Relaxed crystal structures

GeI2Cl (C2/m), relaxed in r2SCAN+rVV10:
{"group": "C2/m", "cell": {"a": 6.609, "b": 12.828, "c": 7.355, "beta": 98.69}, "sites": [["Ge", "4i", 0.0573, 0, 0.1658], ["I", "8j", 0.2383, 0.3383, 0.7458], ["Cl", "4i", 0.2183, 0, 0.711]]}

AgGaGe2Se6 (Cc), relaxed in r2SCAN+rVV10:
{"group": "Cc", "cell": {"a": 7.082, "b": 12.44, "c": 12.41, "beta": 105.43}, "sites": [["Ag", "4a", 0, 0.2055, 0], ["Ga", "4a", 0.0618, 0.124, 0.5853], ["Ge", "4a", 0.2207, 0.0035, 0.8574], ["Ge", "4a", 0.4325, 0.2552, 0.8046], ["Se", "4a", 0.0198, 0.4276, 0.3353], ["Se", "4a", 0.2361, 0.0324, 0.0468], ["Se", "4a", 0.24, 0.2927, 0.6218], ["Se", "4a", 0.2572, 0.1819, 0.3164], ["Se", "4a", 0.2788, 0.3369, 0.932], ["Se", "4a", 0.4339, 0.4259, 0.2388]]}

BiGe3Te6 (P21/m), relaxed in r2SCAN+rVV10:
{"group": "P2_1/m", "cell": {"a": 12.002, "b": 4.174, "c": 12.856, "beta": 112.75}, "sites": [["Bi", "2e", 0.0768, 0.25, 0.1653], ["Ge", "2e", 0.1461, 0.25, 0.5698], ["Ge", "2e", 0.4849, 0.25, 0.3591], ["Ge", "2e", 0.656, 0.25, 0.9325], ["Te", "2e", 0.135, 0.25, 0.9611], ["Te", "2e", 0.3637, 0.25, 0.5329], ["Te", "2e", 0.5255, 0.25, 0.156], ["Te", "2e", 0.7148, 0.25, 0.7474], ["Te", "2e", 0.7928, 0.25, 0.2669], ["Te", "2e", 0.9326, 0.25, 0.6026]]}

BiGe3Te6 (P-1), relaxed in r2SCAN+rVV10:
{"group": "P-1", "cell": {"a": 8.399, "b": 11.023, "c": 7.26, "alpha": 89.65, "beta": 90.27, "gamma": 102.81}, "sites": [["Bi", "2i", 0.3224, 0.319, -0.0007], ["Ge", "2i", 0.1785, 0.668, 0.1717], ["Ge", "2i", 0.1537, 0.6743, 0.8371], ["Ge", "2i", 0.5075, -0.0115, 0.1676], ["Te", "2i", 0.2104, 0.8953, 0.293], ["Te", "2i", 0.3951, 0.5528, 0.2789], ["Te", "2i", 0.5482, 0.2225, 0.2924], ["Te", "2i", 0.7425, 0.896, 0.2752], ["Te", "2i", 0.8823, 0.5577, 0.2945], ["Te", "2i", 0.0546, 0.2111, 0.2838]]}
